Relaxed structures: In0.5625Ga0.4375As0.875P0.125/InAs0.5P0.5 on InP(001)

Each layer is strained to the substrate's lattice, and an alloy is one quasirandom cell.

A superlattice of the two layers (As35Ga9In39P13), relaxed in r2SCAN:
96
Lattice="8.3226 0 0 0 8.3226 0 0 0 35.8326" pbc="T T T"
Ga 4.176 8.262 0.675
In 8.306 8.31 0.699
In 4.217 4.218 0.786
In 8.251 4.192 0.822
As 2.184 8.31 2.094
As 6.138 8.232 2.168
As 2.084 4.156 2.279
P 6.223 4.264 2.362
In 2.113 2.006 3.734
In 6.205 2.065 3.69
In 2.092 6.299 3.736
Ga 6.219 6.265 3.659
As 8.194 6.342 5.13
As 8.308 1.973 5.239
As 4.282 6.335 5.162
As 4.172 1.983 5.316
In 8.277 4.19 6.646
Ga 8.273 8.284 6.629
In 4.197 4.211 6.676
Ga 4.208 8.268 6.666
As 2.068 8.206 7.954
As 6.254 8.308 8.072
As 2.075 4.272 8.159
As 6.238 4.161 8.27
In 2.101 2.022 9.496
Ga 6.235 2.018 9.5
Ga 2.04 6.297 9.51
Ga 6.28 6.291 9.518
P 8.316 6.273 10.778
As 4.169 6.35 10.849
As 8.215 2.067 10.9
As 4.282 1.969 10.974
In 8.245 4.254 12.33
In 4.238 4.204 12.366
In 8.285 8.246 12.362
Ga 4.217 8.273 12.374
As 2.183 8.309 13.737
As 2.069 4.163 13.795
P 6.252 4.285 13.919
As 6.156 8.202 13.89
In 2.086 2.058 15.314
In 6.241 2.122 15.293
Ga 6.223 6.195 15.327
In 2.106 6.252 15.329
As 4.262 6.217 16.799
As 8.229 6.242 16.753
As 4.167 2.097 16.862
As 8.321 2.077 16.861
In 0.023 4.196 18.385
In 4.143 4.175 18.416
In 4.192 8.302 18.361
In 8.293 8.286 18.373
P 2.077 4.192 19.889
As 6.249 4.173 19.945
As 2.086 8.294 19.897
As 6.236 8.309 19.962
In 2.079 2.131 21.378
In 6.245 2.086 21.489
In 2.115 6.193 21.453
In 6.203 6.235 21.529
As 0.034 2.099 23
As 4.129 2.097 22.995
As 0.021 6.227 23.009
P 4.136 6.224 22.994
In 0.054 0.003 24.54
In 4.154 4.207 24.535
In 4.111 8.275 24.485
In 0.004 4.162 24.589
P 2.095 4.178 26.025
P 6.225 4.18 26.02
P 2.098 8.307 26.031
As 6.228 8.311 26.022
In 2.121 2.085 27.461
In 6.2 2.132 27.513
In 2.08 6.239 27.511
In 6.244 6.197 27.562
As 0.018 2.107 29.01
P 4.141 2.101 28.988
P 0.021 6.217 29.008
P 4.142 6.23 28.992
In 4.148 0.006 30.423
In 4.106 4.163 30.471
In 0.012 8.277 30.483
In 0.059 4.21 30.568
As 2.102 0.001 32.035
As 6.203 4.181 32.013
As 6.22 8.311 31.989
P 2.125 4.175 32.056
In 6.215 2.075 33.533
In 2.111 2.125 33.561
In 2.162 6.214 33.571
In 6.164 6.257 33.58
As -0.001 6.211 35.023
As 8.304 2.126 35.066
P 4.165 6.314 35.146
As 4.184 2.011 35.167
